Relaxed structures from a DFT study of these cases:
- the etch step (*Si)3SiH + Cl2(g) → (*Si)2SiHCl + *SiCl (Cl2 breaking the Si-Si back bond) on Si(111), with one H on each top Si atom
- the etch step Cl2(g) → Cl (on a further Si) + Cl (on its neighbour Si), with the surface's Si-Si and Si-Si and Si-H parted (the first reaction of Cl2 near the Si-Si back bond of (*Si)3SiH) on Si(111), with one H on each top Si atom

They can include metastable forms and reference structures, such as a clean host or a free molecule. Learned potentials proposed many of the starting structures, and made any amorphous part.

A slab (Cl2H18Si54), relaxed in r2SCAN+rVV10 with the first 27 atoms held:
74
Lattice="11.531 0 0 -5.7655 9.9861 0 0 0 27.5" pbc="T T F"
H 1.922 1.11 6
H 5.765 1.11 6
H 9.609 1.11 6
H 0 4.438 6
H 3.844 4.438 6
H 7.687 4.438 6
H -1.922 7.767 6
H 1.922 7.767 6
H 5.766 7.767 6
Si 1.922 1.11 7.496
Si 5.765 1.11 7.496
Si 9.609 1.11 7.496
Si 0 4.438 7.496
Si 3.844 4.438 7.496
Si 7.687 4.438 7.496
Si -1.922 7.767 7.496
Si 1.922 7.767 7.496
Si 5.766 7.767 7.496
Si 0 0 8.28
Si 3.844 0 8.28
Si 7.687 0 8.28
Si -1.922 3.329 8.28
Si 1.922 3.329 8.28
Si 5.766 3.329 8.28
Si -3.844 6.657 8.28
Si 0 6.657 8.28
Si 3.844 6.657 8.28
Si -0.001 0.001 10.63
Si 3.84 0.003 10.622
Si 7.691 0.001 10.63
Si -1.921 3.329 10.63
Si 1.921 3.33 10.63
Si 5.767 3.331 10.63
Si 0.001 6.654 10.63
Si 3.844 6.658 10.633
Si 7.686 6.656 10.63
Si 0 2.22 11.419
Si 3.844 2.219 11.409
Si 7.688 2.22 11.418
Si -1.922 5.547 11.418
Si 1.924 5.547 11.425
Si 5.766 5.548 11.425
Si -3.842 8.877 11.408
Si -0.002 8.878 11.398
Si 3.846 8.875 11.425
Si -0.02 8.889 13.745
Si 0.001 2.219 13.771
Si 3.842 2.22 13.755
Si 7.689 2.221 13.769
Si -1.922 5.547 13.769
Si 1.925 5.539 13.783
Si 5.766 5.548 13.78
Si -3.844 8.879 13.754
Si 3.854 8.879 13.783
Si 1.926 1.108 14.526
Si 5.763 1.114 14.524
Si 9.61 1.114 14.539
Si -0.002 4.437 14.538
Si 3.851 4.427 14.541
Si 7.689 4.438 14.536
Si -1.926 7.768 14.523
Si 1.905 7.777 14.484
Si 5.781 7.768 14.54
H 1.933 1.104 16.021
H 5.756 1.1 16.019
H 9.609 1.115 16.034
H -0.004 4.437 16.033
H 3.862 4.37 16.032
H 7.695 4.435 16.032
H -1.919 7.781 16.018
H 1.806 7.835 15.995
H 5.838 7.788 16.031
Cl 3.239 7.005 17.334
Cl 4.613 6.213 18.61

A slab (Cl2H18Si54), relaxed in r2SCAN+rVV10 with the first 27 atoms held:
74
Lattice="11.531 0 0 -5.7655 9.9861 0 0 0 27.5" pbc="T T F"
H 1.922 1.11 6
H 5.765 1.11 6
H 9.609 1.11 6
H 0 4.438 6
H 3.844 4.438 6
H 7.687 4.438 6
H -1.922 7.767 6
H 1.922 7.767 6
H 5.766 7.767 6
Si 1.922 1.11 7.496
Si 5.765 1.11 7.496
Si 9.609 1.11 7.496
Si 0 4.438 7.496
Si 3.844 4.438 7.496
Si 7.687 4.438 7.496
Si -1.922 7.767 7.496
Si 1.922 7.767 7.496
Si 5.766 7.767 7.496
Si 0 0 8.28
Si 3.844 0 8.28
Si 7.687 0 8.28
Si -1.922 3.329 8.28
Si 1.922 3.329 8.28
Si 5.766 3.329 8.28
Si -3.844 6.657 8.28
Si 0 6.657 8.28
Si 3.844 6.657 8.28
Si 3.847 0.002 10.622
Si 7.689 0.001 10.63
Si 11.528 0.001 10.63
Si -1.922 3.328 10.63
Si 1.921 3.331 10.63
Si 5.767 3.329 10.63
Si 0.002 6.656 10.63
Si 3.844 6.657 10.633
Si 7.687 6.654 10.63
Si 0.001 2.22 11.418
Si 3.844 2.218 11.407
Si 7.689 2.219 11.419
Si -1.92 5.547 11.417
Si 1.924 5.548 11.426
Si 5.765 5.547 11.425
Si -3.841 8.877 11.399
Si 0 8.877 11.407
Si 3.843 8.875 11.426
Si -3.822 8.888 13.746
Si 0.001 2.22 13.769
Si 3.847 2.219 13.753
Si 7.688 2.218 13.771
Si -1.92 5.546 13.769
Si 1.923 5.548 13.781
Si 5.764 5.538 13.784
Si 0.002 8.879 13.752
Si 3.835 8.879 13.784
Si 1.928 1.113 14.524
Si 5.764 1.107 14.524
Si 9.612 1.113 14.539
Si 0.001 4.437 14.537
Si 3.84 4.425 14.541
Si 7.693 4.436 14.539
Si -1.914 7.767 14.523
Si 1.908 7.768 14.54
Si 5.785 7.776 14.484
H 1.935 1.101 16.019
H 5.757 1.102 16.02
H 9.613 1.116 16.034
H -0.004 4.434 16.032
H 3.83 4.364 16.031
H 7.697 4.435 16.034
H -1.919 7.78 16.018
H 1.849 7.791 16.03
H 5.888 7.834 15.996
Cl 4.446 7.014 17.312
Cl 3.065 6.227 18.586

A slab (Cl2H18Si54), relaxed in r2SCAN+rVV10 with the first 27 atoms held:
74
Lattice="11.531 0 0 -5.7655 9.9861 0 0 0 27.5" pbc="T T F"
H 1.922 1.11 6
H 5.765 1.11 6
H 9.609 1.11 6
H 0 4.438 6
H 3.844 4.438 6
H 7.687 4.438 6
H -1.922 7.767 6
H 1.922 7.767 6
H 5.766 7.767 6
Si 1.922 1.11 7.496
Si 5.765 1.11 7.496
Si 9.609 1.11 7.496
Si 0 4.438 7.496
Si 3.844 4.438 7.496
Si 7.687 4.438 7.496
Si -1.922 7.767 7.496
Si 1.922 7.767 7.496
Si 5.766 7.767 7.496
Si 0 0 8.28
Si 3.844 0 8.28
Si 7.687 0 8.28
Si -1.922 3.329 8.28
Si 1.922 3.329 8.28
Si 5.766 3.329 8.28
Si -3.844 6.657 8.28
Si 0 6.657 8.28
Si 3.844 6.657 8.28
Si 0.003 0.003 10.629
Si 7.683 0.004 10.629
Si 3.843 0.116 10.632
Si 2.027 3.268 10.638
Si 5.662 3.27 10.638
Si 9.61 3.319 10.624
Si 0.006 6.658 10.627
Si 3.844 6.664 10.631
Si 7.684 6.658 10.627
Si 0.039 2.239 11.368
Si 7.65 2.24 11.368
Si -1.92 5.54 11.393
Si 1.933 5.506 11.367
Si 5.757 5.507 11.368
Si -3.808 8.899 11.36
Si -0.036 8.9 11.36
Si 3.844 8.884 11.411
Si 3.845 2.216 11.761
Si 0.016 2.245 13.709
Si 7.674 2.244 13.71
Si -1.92 5.538 13.743
Si 1.853 5.569 13.711
Si 5.838 5.568 13.712
Si -3.813 8.865 13.697
Si -0.029 8.865 13.696
Si 3.844 8.886 13.763
Si 9.611 1.141 14.492
Si -0.01 4.43 14.547
Si 7.702 4.43 14.547
Si -1.92 7.747 14.517
Si 1.882 7.79 14.479
Si 5.807 7.79 14.48
Si 1.686 0.959 14.73
Si 6.006 0.957 14.73
Si 3.845 5.193 14.831
Si 3.847 1.47 15.448
H 9.612 1.179 15.987
H 0.008 4.43 16.041
H 7.684 4.43 16.041
H 3.845 6.118 16
H -1.919 7.731 16.009
H 1.826 7.762 15.971
H 5.861 7.763 15.973
H 1.096 0.641 16.071
H 6.598 0.636 16.07
Cl 3.847 3.524 16.33
Cl 3.846 0.521 17.318

A slab (Cl2H18Si54), relaxed in r2SCAN+rVV10 with the first 27 atoms held:
74
Lattice="11.531 0 0 -5.7655 9.9861 0 0 0 27.5" pbc="T T F"
H 1.922 1.11 6
H 5.765 1.11 6
H 9.609 1.11 6
H 0 4.438 6
H 3.844 4.438 6
H 7.687 4.438 6
H -1.922 7.767 6
H 1.922 7.767 6
H 5.766 7.767 6
Si 1.922 1.11 7.496
Si 5.765 1.11 7.496
Si 9.609 1.11 7.496
Si 0 4.438 7.496
Si 3.844 4.438 7.496
Si 7.687 4.438 7.496
Si -1.922 7.767 7.496
Si 1.922 7.767 7.496
Si 5.766 7.767 7.496
Si 0 0 8.28
Si 3.844 0 8.28
Si 7.687 0 8.28
Si -1.922 3.329 8.28
Si 1.922 3.329 8.28
Si 5.766 3.329 8.28
Si -3.844 6.657 8.28
Si 0 6.657 8.28
Si 3.844 6.657 8.28
Si -0.001 0.001 10.63
Si 3.845 0.002 10.63
Si 7.688 0 10.63
Si -1.921 3.325 10.63
Si 1.923 3.328 10.633
Si 5.764 3.327 10.63
Si 0.004 6.658 10.63
Si 3.842 6.658 10.63
Si 7.684 6.659 10.622
Si 0.002 2.218 11.426
Si 3.844 2.219 11.425
Si 7.687 2.218 11.418
Si -1.924 5.549 11.398
Si 1.924 5.546 11.426
Si 5.767 5.548 11.408
Si -3.843 8.876 11.408
Si 0.001 8.877 11.418
Si 3.844 8.876 11.419
Si -1.941 5.559 13.745
Si 0.004 2.209 13.784
Si 3.845 2.218 13.78
Si 7.688 2.218 13.769
Si 1.932 5.549 13.784
Si 5.765 5.549 13.754
Si -3.845 8.876 13.754
Si 0.002 8.877 13.769
Si 3.845 8.876 13.771
Si 1.93 1.096 14.541
Si 5.768 1.108 14.536
Si 9.607 1.107 14.539
Si -0.017 4.448 14.485
Si 3.859 4.438 14.541
Si 7.683 4.439 14.523
Si -1.924 7.77 14.523
Si 1.922 7.77 14.539
Si 5.77 7.764 14.525
H 1.94 1.038 16.032
H 5.773 1.105 16.031
H 9.604 1.106 16.034
H -0.119 4.506 15.996
H 3.916 4.458 16.031
H 7.691 4.451 16.018
H -1.931 7.757 16.018
H 1.922 7.773 16.034
H 5.777 7.76 16.02
Cl 1.319 3.681 17.333
Cl 2.689 2.897 18.618

A slab (Cl2H18Si54), relaxed in r2SCAN+rVV10 with the first 27 atoms held:
74
Lattice="11.531 0 0 -5.7655 9.9861 0 0 0 27.5" pbc="T T F"
H 1.922 1.11 6
H 5.765 1.11 6
H 9.609 1.11 6
H 0 4.438 6
H 3.844 4.438 6
H 7.687 4.438 6
H -1.922 7.767 6
H 1.922 7.767 6
H 5.766 7.767 6
Si 1.922 1.11 7.496
Si 5.765 1.11 7.496
Si 9.609 1.11 7.496
Si 0 4.438 7.496
Si 3.844 4.438 7.496
Si 7.687 4.438 7.496
Si -1.922 7.767 7.496
Si 1.922 7.767 7.496
Si 5.766 7.767 7.496
Si 0 0 8.28
Si 3.844 0 8.28
Si 7.687 0 8.28
Si -1.922 3.329 8.28
Si 1.922 3.329 8.28
Si 5.766 3.329 8.28
Si -3.844 6.657 8.28
Si 0 6.657 8.28
Si 3.844 6.657 8.28
Si 0 0 10.629
Si 7.688 -0.001 10.629
Si -1.921 3.329 10.629
Si 1.921 3.332 10.632
Si 5.767 3.328 10.629
Si -3.842 6.659 10.627
Si 0.003 6.655 10.631
Si 3.841 6.656 10.632
Si -1.923 9.983 10.627
Si 0.001 2.219 11.416
Si 3.844 2.217 11.407
Si 7.689 2.218 11.416
Si -1.921 5.548 11.412
Si 1.923 5.548 11.437
Si 5.767 5.548 11.409
Si -3.844 8.876 11.419
Si 0 8.876 11.411
Si 3.845 8.876 11.416
Si 0 2.22 13.767
Si 3.846 2.203 13.757
Si 7.69 2.217 13.767
Si -1.92 5.549 13.761
Si 1.92 5.55 13.801
Si 5.779 5.552 13.759
Si -3.843 8.876 13.772
Si -0.001 8.874 13.759
Si 3.843 8.876 13.766
Si 1.921 1.11 14.532
Si 5.77 1.104 14.526
Si 9.612 1.108 14.53
Si -0.01 4.434 14.541
Si 3.862 4.426 14.497
Si 7.694 4.436 14.528
Si -1.919 7.765 14.53
Si 1.92 7.779 14.539
Si 5.764 7.767 14.532
H 1.929 1.116 16.027
H 5.763 1.102 16.022
H 9.612 1.107 16.026
H -0.056 4.423 16.033
H 3.946 4.371 16.005
H 7.693 4.442 16.023
H -1.913 7.763 16.025
H 1.905 7.83 16.031
H 5.762 7.759 16.028
Cl 2.525 5.227 17.491
Cl 1.191 6.031 18.782

A slab (Cl2H18Si54), relaxed in r2SCAN+rVV10 with the first 27 atoms held:
74
Lattice="11.531 0 0 -5.7655 9.9861 0 0 0 27.5" pbc="T T F"
H 1.922 1.11 6
H 5.765 1.11 6
H 9.609 1.11 6
H 0 4.438 6
H 3.844 4.438 6
H 7.687 4.438 6
H -1.922 7.767 6
H 1.922 7.767 6
H 5.766 7.767 6
Si 1.922 1.11 7.496
Si 5.765 1.11 7.496
Si 9.609 1.11 7.496
Si 0 4.438 7.496
Si 3.844 4.438 7.496
Si 7.687 4.438 7.496
Si -1.922 7.767 7.496
Si 1.922 7.767 7.496
Si 5.766 7.767 7.496
Si 0 0 8.28
Si 3.844 0 8.28
Si 7.687 0 8.28
Si -1.922 3.329 8.28
Si 1.922 3.329 8.28
Si 5.766 3.329 8.28
Si -3.844 6.657 8.28
Si 0 6.657 8.28
Si 3.844 6.657 8.28
Si -0.001 0.001 10.63
Si 3.845 0.002 10.63
Si 7.688 0 10.63
Si -1.92 3.325 10.63
Si 1.923 3.328 10.633
Si 5.764 3.327 10.63
Si 0.004 6.658 10.63
Si 3.842 6.658 10.63
Si 7.685 6.659 10.622
Si 0.003 2.218 11.426
Si 3.844 2.219 11.426
Si 7.687 2.218 11.418
Si -1.923 5.549 11.399
Si 1.924 5.546 11.426
Si 5.767 5.548 11.407
Si -3.843 8.875 11.407
Si 0.001 8.877 11.418
Si 3.844 8.876 11.419
Si -1.941 5.559 13.746
Si 0.004 2.209 13.784
Si 3.845 2.219 13.781
Si 7.688 2.218 13.769
Si 1.932 5.549 13.784
Si 5.766 5.55 13.753
Si -3.845 8.876 13.753
Si 0.002 8.877 13.769
Si 3.845 8.876 13.771
Si 1.929 1.096 14.54
Si 5.768 1.108 14.536
Si 9.607 1.107 14.538
Si -0.017 4.448 14.486
Si 3.86 4.439 14.54
Si 7.683 4.439 14.523
Si -1.924 7.771 14.523
Si 1.922 7.77 14.539
Si 5.77 7.765 14.525
H 1.941 1.034 16.03
H 5.773 1.105 16.032
H 9.604 1.106 16.034
H -0.117 4.504 15.999
H 3.92 4.46 16.03
H 7.689 4.451 16.018
H -1.932 7.759 16.019
H 1.922 7.772 16.034
H 5.777 7.76 16.02
Cl 1.341 3.674 17.317
Cl 2.737 2.877 18.567

A slab (Cl2H18Si54), relaxed in r2SCAN+rVV10 with the first 27 atoms held:
74
Lattice="11.531 0 0 -5.7655 9.9861 0 0 0 27.5" pbc="T T F"
H 1.922 1.11 6
H 5.765 1.11 6
H 9.609 1.11 6
H 0 4.438 6
H 3.844 4.438 6
H 7.687 4.438 6
H -1.922 7.767 6
H 1.922 7.767 6
H 5.766 7.767 6
Si 1.922 1.11 7.496
Si 5.765 1.11 7.496
Si 9.609 1.11 7.496
Si 0 4.438 7.496
Si 3.844 4.438 7.496
Si 7.687 4.438 7.496
Si -1.922 7.767 7.496
Si 1.922 7.767 7.496
Si 5.766 7.767 7.496
Si 0 0 8.28
Si 3.844 0 8.28
Si 7.687 0 8.28
Si -1.922 3.329 8.28
Si 1.922 3.329 8.28
Si 5.766 3.329 8.28
Si -3.844 6.657 8.28
Si 0 6.657 8.28
Si 3.844 6.657 8.28
Si 3.863 0.019 10.632
Si 7.692 0.002 10.628
Si 1.919 3.326 10.639
Si 5.75 3.31 10.641
Si 9.604 3.327 10.615
Si 7.662 6.642 10.624
Si 0.027 6.662 10.632
Si 3.82 6.653 10.641
Si 5.763 9.981 10.615
Si -1.916 5.56 11.34
Si -3.828 8.873 11.339
Si -0.012 2.211 11.392
Si 7.687 2.221 11.414
Si 5.716 5.519 11.448
Si 0.013 8.882 11.429
Si 3.846 8.874 11.414
Si 3.831 2.236 11.481
Si 1.932 5.526 11.483
Si -1.858 5.603 13.648
Si -3.76 8.903 13.647
Si -0.012 2.211 13.727
Si 7.695 2.235 13.762
Si 6.061 5.717 13.796
Si 0.05 8.903 13.784
Si 3.863 8.871 13.762
Si 3.828 2.192 13.858
Si 1.891 5.544 13.86
Si 1.901 1.051 14.477
Si 9.611 1.107 14.514
Si -0.062 4.446 14.478
Si 7.872 4.459 14.48
Si -1.887 7.784 14.485
Si 5.881 7.914 14.479
Si 5.786 1.133 14.575
Si 1.954 7.769 14.576
Si 2.912 3.897 15.217
H 1.612 3.151 15.374
Cl 4.964 5.091 15.55
H 1.862 0.906 15.963
H 9.625 1.115 16.008
H -0.206 4.485 15.964
H 7.916 4.51 15.97
H -1.958 7.744 15.977
H 5.947 7.927 15.97
H 5.832 1.11 16.068
H 1.959 7.82 16.069
Cl 3.004 3.935 17.335

A slab (Cl2H18Si54), relaxed in r2SCAN+rVV10 with the first 27 atoms held:
74
Lattice="11.531 0 0 -5.7655 9.9861 0 0 0 27.5" pbc="T T F"
H 1.922 1.11 6
H 5.765 1.11 6
H 9.609 1.11 6
H 0 4.438 6
H 3.844 4.438 6
H 7.687 4.438 6
H -1.922 7.767 6
H 1.922 7.767 6
H 5.766 7.767 6
Si 1.922 1.11 7.496
Si 5.765 1.11 7.496
Si 9.609 1.11 7.496
Si 0 4.438 7.496
Si 3.844 4.438 7.496
Si 7.687 4.438 7.496
Si -1.922 7.767 7.496
Si 1.922 7.767 7.496
Si 5.766 7.767 7.496
Si 0 0 8.28
Si 3.844 0 8.28
Si 7.687 0 8.28
Si -1.922 3.329 8.28
Si 1.922 3.329 8.28
Si 5.766 3.329 8.28
Si -3.844 6.657 8.28
Si 0 6.657 8.28
Si 3.844 6.657 8.28
Si -3.718 6.73 10.534
Si 3.843 0.041 10.647
Si 9.579 3.305 10.629
Si 0.04 6.635 10.648
Si 1.895 9.971 10.637
Si 5.729 9.973 10.629
Si 1.897 3.313 10.659
Si 5.739 3.344 10.65
Si 3.845 6.627 10.651
Si 5.931 5.644 11.221
Si -0.037 2.197 11.432
Si 7.644 2.208 11.421
Si -1.902 5.531 11.373
Si 3.812 8.845 11.421
Si -3.849 8.901 11.375
Si -0.027 8.86 11.432
Si 3.799 2.231 11.544
Si 1.916 5.5 11.545
Cl 4.39 4.715 13.39
Si 6.156 5.772 13.527
Si -2.023 5.53 13.701
Si -3.917 8.787 13.703
Si -0.141 2.138 13.785
Si 7.557 2.181 13.777
Si -0.058 8.846 13.789
Si 3.74 8.787 13.776
Si 3.607 2.059 13.968
Si 1.679 5.426 13.966
Si 9.463 1.027 14.535
Si 7.678 4.395 14.54
Si -1.993 7.725 14.513
Si 5.711 7.773 14.543
Si 1.709 0.908 14.57
Si 5.647 1.071 14.609
Si -0.268 4.356 14.567
Si 1.826 7.685 14.609
Si 2.882 3.881 15.32
H 9.488 1.04 16.03
H 7.659 4.509 16.026
H -2.028 7.703 16.008
H 5.801 7.697 16.029
H 1.64 0.786 16.057
H 5.77 1.026 16.098
H -0.41 4.36 16.053
H 1.852 7.811 16.097
H 1.919 3.336 16.326
Cl 4.328 4.706 16.586
